Relaxed structures: Fm-3m Ag(100) on Fm-3m MgS(100)

8 cells of Ag(100) on 5 of MgS(100), with [010] along [01-3]; the film is strained by +0.3% and +0.3% in the plane and −0.5% along its normal. The learned potential PET-MAD placed the film on the substrate, for up to three pairs of terminations. DFT then relaxed up to 6 Å on each side of the interface, with the rest of the substrate held and the rest of the film rigid, and the same atoms of each slab alone.

The interface (Ag48Mg35S35), relaxed in r2SCAN+rVV10:
118
Lattice="3.6629 7.3259 0 -7.3259 3.6629 0 0 0 43.2" pbc="T T F"
S -1.833 1.828 7.421
S -5.496 5.491 7.421
S -1.833 5.491 7.421
S 1.83 5.491 7.421
S -1.833 9.153 7.421
Mg -3.666 3.662 7.605
Mg -0.003 3.662 7.605
Mg -3.666 7.325 7.605
Mg -0.003 7.325 7.605
Mg 3.66 7.325 7.605
Mg -1.832 1.831 10.033
Mg -5.495 5.494 10.033
Mg -1.832 5.494 10.033
Mg 1.831 5.494 10.033
Mg -1.832 9.156 10.033
S -3.664 3.66 10.113
S -0.001 3.66 10.113
S -3.664 7.323 10.113
S -0.001 7.323 10.113
S -3.664 10.986 10.113
Mg 0 0 12.677
S -1.832 1.831 12.677
Mg -3.663 3.663 12.677
Mg 0 3.663 12.677
S -5.494 5.494 12.677
S -1.832 5.494 12.677
S 1.831 5.494 12.677
Mg -3.663 7.326 12.677
Mg 0 7.326 12.677
S -1.832 9.157 12.677
S 0 0 15.267
Mg -1.832 1.831 15.267
S -3.663 3.663 15.267
S 0 3.663 15.267
Mg -5.494 5.494 15.267
Mg -1.832 5.494 15.267
Mg 1.831 5.494 15.267
S -3.663 7.326 15.267
S 0 7.326 15.267
Mg -1.832 9.157 15.267
Mg 0 0 17.857
S -1.832 1.831 17.857
Mg -3.663 3.663 17.857
Mg 0 3.663 17.857
S -5.494 5.494 17.857
S -1.832 5.494 17.857
S 1.831 5.494 17.857
Mg -3.663 7.326 17.857
Mg 0 7.326 17.857
S -1.832 9.157 17.857
Mg -1.83 1.837 20.446
S -7.32 3.661 20.44
S -3.667 3.668 20.444
S 0.005 3.67 20.443
S -3.664 7.327 20.445
S -0.001 7.323 20.439
Mg -5.499 5.496 20.474
Mg -1.835 5.491 20.468
Mg 1.833 5.502 20.476
Mg -1.823 9.154 20.469
S -1.827 1.833 23.012
Mg -3.663 3.643 23.023
Mg -7.314 3.675 23.003
Mg -0.019 3.676 23.014
Mg -3.668 7.319 22.999
Mg 0.018 7.328 23.008
S -5.506 5.498 23.084
S -1.838 5.491 23.071
S 1.84 5.509 23.077
S -1.821 9.145 23.068
Ag -1.781 2.135 25.67
Ag -5.478 3.914 25.694
Ag -2.759 4.864 25.694
Ag 0.028 5.753 25.712
Ag -0.865 8.491 25.698
Ag 0.973 3.034 25.753
Ag 2.777 6.683 25.761
Ag -3.625 7.611 25.887
Ag 0.021 1.177 27.734
Ag -3.621 3.036 27.701
Ag -0.877 3.92 27.722
Ag 0.924 7.61 27.724
Ag 1.837 4.847 27.804
Ag -4.532 5.744 27.784
Ag -1.769 6.685 27.773
Ag -2.709 9.468 27.787
Ag -1.806 2.105 29.759
Ag 0.938 3.005 29.779
Ag -5.454 3.939 29.784
Ag -2.699 4.839 29.774
Ag 0.027 5.767 29.785
Ag 2.766 6.697 29.779
Ag -3.623 7.6 29.777
Ag -0.871 8.532 29.774
Ag 0.033 1.189 31.809
Ag -3.63 3.021 31.809
Ag -0.883 3.937 31.809
Ag 1.865 4.852 31.809
Ag -4.545 5.768 31.809
Ag -1.798 6.684 31.809
Ag 0.949 7.599 31.809
Ag -2.714 9.431 31.809
Ag -1.802 2.103 33.847
Ag 0.946 3.019 33.847
Ag -5.465 3.935 33.847
Ag -2.717 4.85 33.847
Ag 0.03 5.766 33.847
Ag 2.777 6.682 33.847
Ag -3.633 7.598 33.847
Ag -0.886 8.513 33.847
Ag 0.029 1.189 35.846
Ag -3.634 3.021 35.846
Ag -0.887 3.936 35.846
Ag 1.86 4.852 35.846
Ag -4.55 5.768 35.846
Ag -1.803 6.684 35.846
Ag 0.944 7.599 35.846
Ag -2.719 9.431 35.846

The strained slab of Fm-3m Ag(100) alone (Ag48), relaxed in r2SCAN+rVV10:
48
Lattice="3.6629 7.3259 0 -7.3259 3.6629 0 0 0 24" pbc="T T F"
Ag -1.8 2.087 6.966
Ag 0.947 3.003 6.966
Ag -5.463 3.919 6.966
Ag -2.716 4.834 6.966
Ag 0.031 5.75 6.966
Ag 2.778 6.666 6.966
Ag -3.632 7.582 6.966
Ag -0.885 8.497 6.966
Ag 0.032 1.171 8.968
Ag -3.631 3.002 8.968
Ag -0.884 3.918 8.968
Ag 1.863 4.834 8.968
Ag -4.547 5.75 8.968
Ag -1.8 6.665 8.968
Ag 0.947 7.581 8.968
Ag -2.716 9.413 8.968
Ag -1.799 2.087 10.984
Ag 0.948 3.002 10.984
Ag -5.462 3.918 10.984
Ag -2.715 4.834 10.984
Ag 0.033 5.75 10.984
Ag 2.78 6.665 10.984
Ag -3.63 7.581 10.984
Ag -0.883 8.497 10.984
Ag 0.034 1.171 13.014
Ag -3.629 3.002 13.014
Ag -0.882 3.918 13.014
Ag 1.865 4.834 13.014
Ag -4.545 5.75 13.014
Ag -1.798 6.665 13.014
Ag 0.949 7.581 13.014
Ag -2.714 9.412 13.014
Ag -1.801 2.085 15.052
Ag 0.946 3 15.052
Ag -5.464 3.916 15.052
Ag -2.717 4.832 15.052
Ag 0.03 5.748 15.052
Ag 2.778 6.663 15.052
Ag -3.633 7.579 15.052
Ag -0.885 8.495 15.052
Ag 0.029 1.171 17.05
Ag -3.634 3.002 17.05
Ag -0.887 3.918 17.05
Ag 1.861 4.833 17.05
Ag -4.55 5.749 17.05
Ag -1.802 6.665 17.05
Ag 0.945 7.581 17.05
Ag -2.718 9.412 17.05
